Relaxed surfaces of Co7ZnB4 (Pmm2)

Miller indices refer to the conventional cell with roughly a = 2.8 Å, b = 3.0 Å, c = 13.0 Å. A slab's termination, or an adsorbate's site, needn't be the most stable one. Unless it was free, the lattice is the bulk crystal's, which may come from another functional.

A (001) slab (4 B, 7 Co and 1 Zn atoms, net moment 2.7 μB), relaxed in r2SCAN with the first 6 atoms held:
12
Lattice="2.7927 0 0 0 3.0211 0 0 0 25.3175" pbc="T T F"
B 1.396 1.511 10.252
B 1.396 0 11.298
Co 0 1.511 11.75
Co 1.396 0 13.362
B 0 1.511 13.815
B 0 0 14.871
Co 0 0 7.032
Co 1.396 1.511 8.138
Co 0 0 9.741
Co 1.396 1.511 15.389
Co 0 0 16.915
Zn 1.396 1.511 18.212

A (111) slab (24 B, 42 Co and 6 Zn atoms, net moment 11.5 μB), relaxed in r2SCAN with the first 24 atoms held:
72
Lattice="4.1141 0 0 1.8957 12.9824 0 0 0 25.4402" pbc="T T F"
B 4.437 4.398 11.06
Co 2.38 4.916 11.143
Co 4.437 6.411 11.382
B 3.489 0.708 11.508
Co 1.432 1.154 11.579
Zn 2.38 7.791 11.603
Co 3.489 2.746 11.834
Co 4.437 9.294 11.843
B 1.432 3.194 11.906
Co 2.38 10.456 12.029
Co 4.437 11.983 12.273
B 2.38 12.495 12.355
B 2.541 4.074 13.085
Co 4.598 4.592 13.168
Co 2.541 6.087 13.407
B 1.593 0.384 13.533
Co 3.65 0.83 13.604
Zn 4.598 7.467 13.628
Co 1.593 2.422 13.859
B 3.65 2.87 13.931
Co 2.541 8.97 13.868
Co 4.598 10.132 14.054
Co 2.541 11.659 14.298
B 4.598 12.171 14.38
B 4.064 5.095 7.101
Co 2.032 5.667 7.303
Co 4.11 7.07 7.448
Zn 2.069 8.473 7.436
B 3.147 1.382 7.496
Co 1.098 1.83 7.598
B 1.094 3.859 7.698
Co 3.168 3.406 7.767
Co 4.138 9.92 7.894
Co 2.094 11.046 8.049
B 0.165 0.164 8.127
Co 4.144 12.634 8.274
B 2.199 4.684 9.035
Co 4.261 5.218 9.183
Co 2.21 6.772 9.344
B 1.267 1.04 9.44
Co 3.354 1.5 9.56
Zn 4.277 8.127 9.634
Co 1.283 3.074 9.818
Co 2.231 9.608 9.828
B 3.335 3.507 9.856
Co 4.275 10.773 10.018
Co 2.196 12.307 10.206
B 4.27 12.836 10.311
B 0.656 3.748 15.11
Co 2.728 4.237 15.2
Co 4.763 5.783 15.504
B 3.796 0.062 15.586
Co 1.748 0.501 15.621
Zn 2.689 7.199 15.577
Co 3.805 2.076 15.881
Co 4.732 8.645 15.891
B 1.774 2.541 15.971
Co 2.678 9.791 16.068
Co 4.741 11.32 16.298
B 2.699 11.911 16.432
Co 0.787 3.955 17.131
B 2.868 3.44 17.301
Co 2.811 5.512 17.277
Co 3.934 0.199 17.684
Co 1.897 1.78 17.813
Zn 4.872 6.831 17.826
Co 2.82 8.308 17.825
B 3.787 12.734 17.765
B 3.975 2.224 17.946
Co 4.894 9.464 18.034
Co 2.837 10.971 18.17
B 4.916 11.517 18.373

A (110) slab (24 B, 42 Co and 6 Zn atoms, net moment 11.3 μB), relaxed in r2SCAN with the first 24 atoms held:
72
Lattice="4.1141 0 0 0 12.8195 0 0 0 25.2989" pbc="T T F"
B 0.484 0.491 11.111
B 2.541 5.11 11.111
Co 0.484 5.634 11.111
Co 2.541 7.149 11.111
Zn 0.484 8.546 11.111
Co 2.541 10.068 11.111
Co 0.484 11.245 11.111
Co 2.541 12.791 11.111
B 1.593 1.537 12.137
Co 3.65 1.989 12.137
Co 1.593 3.601 12.137
B 3.65 4.054 12.137
B 2.703 0.491 13.162
B 0.645 5.11 13.162
Co 2.703 5.634 13.162
Co 0.645 7.149 13.162
Zn 2.703 8.546 13.162
Co 0.645 10.068 13.162
Co 2.703 11.245 13.162
Co 0.645 12.791 13.162
B 3.812 1.537 14.187
Co 1.755 1.989 14.187
Co 3.812 3.601 14.187
B 1.755 4.054 14.187
Zn 0.158 8.549 6.881
B 0.147 0.45 7.062
B 2.187 5.174 7.092
Co 2.202 7.173 7.127
Co 2.223 10.025 7.096
Co 0.148 11.199 7.074
Co 0.15 5.765 7.204
Co 2.214 12.705 7.181
B 1.271 1.571 7.842
B 3.316 4.04 7.87
Co 3.344 1.981 8.015
Co 1.276 3.623 8.019
B 2.367 0.525 9.046
Co 0.312 7.187 9.046
B 0.301 5.084 9.068
Co 2.371 5.634 9.134
Zn 2.383 8.568 9.113
Co 0.343 10.061 9.059
Co 2.397 11.22 9.075
Co 0.329 12.758 9.09
B 3.491 1.541 10.05
Co 1.427 1.99 10.063
Co 3.485 3.593 10.07
B 1.428 4.039 10.056
Zn 0.84 8.595 15.133
B 0.845 0.46 15.228
B 2.916 5.154 15.199
Co 0.875 5.625 15.216
Co 2.889 10.066 15.201
Co 0.841 11.23 15.198
Co 2.918 12.776 15.227
Co 2.913 7.199 15.272
Co 4.023 2.009 16.189
Co 1.986 3.581 16.186
B 4.058 4.093 16.237
B 1.981 1.489 16.263
Co 1.002 7.205 17.084
Co 3.102 5.637 17.174
Co 1.007 10.077 17.171
Co 3.052 11.194 17.188
Co 1.013 12.799 17.221
B 1.066 5.168 17.438
Zn 3.064 8.581 17.406
B 3.095 0.439 17.451
B 0.113 1.553 18.23
Co 2.182 2.051 18.177
Co 0.124 3.564 18.155
B 2.174 4.061 18.231
